Relaxed surfaces of Co4Si4Ce3Ca (P4mm)

Miller indices refer to the conventional cell with roughly a = 5.7 Å, c = 7.0 Å. A slab's termination, or an adsorbate's site, needn't be the most stable one. Unless it was free, the lattice is the bulk crystal's, which may come from another functional.

A (001) slab (2 Ca, 6 Ce, 8 Co and 8 Si atoms, net moment 0.8 μB), relaxed in RPBE with the first 14 atoms held:
24
Lattice="5.741 0 0 0 5.741 0 0 0 26.8463" pbc="T T F"
Ca 0 0 6.543
Ce 2.87 2.87 6.632
Si 2.87 0 7.542
Si 0 2.87 7.542
Co 1.446 1.446 8.744
Co 4.295 1.446 8.744
Co 1.446 4.295 8.744
Co 4.295 4.295 8.744
Si 0 0 9.907
Si 2.87 2.87 9.95
Ce 2.87 0 10.927
Ce 0 2.87 10.927
Ca 0 0 13.42
Ce 2.87 2.87 13.426
Si 2.87 0 14.421
Si 0 2.87 14.421
Co 1.447 1.447 15.669
Co 4.294 1.447 15.669
Co 1.447 4.294 15.669
Co 4.294 4.294 15.669
Si 0 0 16.815
Si 2.87 2.87 16.835
Ce 2.87 0 17.74
Ce 0 2.87 17.74

A (001) slab with N added as an adsorbate (2 Ca, 6 Ce, 8 Co, 1 N and 8 Si atoms, net moment 1.4 μB), relaxed in RPBE with the first 14 atoms held:
25
Lattice="5.741 0 0 0 5.741 0 0 0 26.8463" pbc="T T F"
Ca 0 0 6.543
Ce 2.87 2.87 6.632
Si 2.87 0 7.542
Si 0 2.87 7.542
Co 1.446 1.446 8.744
Co 4.295 1.446 8.744
Co 1.446 4.295 8.744
Co 4.295 4.295 8.744
Si 0 0 9.907
Si 2.87 2.87 9.95
Ce 2.87 0 10.927
Ce 0 2.87 10.927
Ca 0 0 13.42
Ce 2.87 2.87 13.426
Si 0.012 2.907 14.449
Si 2.834 5.729 14.449
Co 4.316 1.425 15.564
Co 1.423 1.444 15.664
Co 1.428 4.313 15.721
Co 4.297 4.318 15.664
Si 5.728 0.013 16.85
Si 2.846 2.894 16.751
Ce 2.879 0.197 17.895
Ce 5.544 2.862 17.895
N 3.316 2.425 18.424

A (001) slab with N added as an adsorbate (2 Ca, 6 Ce, 8 Co, 1 N and 8 Si atoms, net moment 1.5 μB), relaxed in RPBE with the first 14 atoms held:
25
Lattice="5.741 0 0 0 5.741 0 0 0 26.8463" pbc="T T F"
Ca 0 0 6.543
Ce 2.87 2.87 6.632
Si 2.87 0 7.542
Si 0 2.87 7.542
Co 1.446 1.446 8.744
Co 4.295 1.446 8.744
Co 1.446 4.295 8.744
Co 4.295 4.295 8.744
Si 0 0 9.907
Si 2.87 2.87 9.95
Ce 2.87 0 10.927
Ce 0 2.87 10.927
Ca 0 0 13.42
Ce 2.87 2.87 13.426
Si 5.727 2.87 14.438
Si 2.903 0 14.453
Co 1.428 1.424 15.609
Co 1.428 4.317 15.609
Co 4.312 1.438 15.684
Co 4.312 4.303 15.684
Si 5.74 0 16.847
Si 2.904 2.87 16.752
Ce 2.838 0 17.866
Ce 0.227 2.87 17.924
N 2.408 2.87 18.452
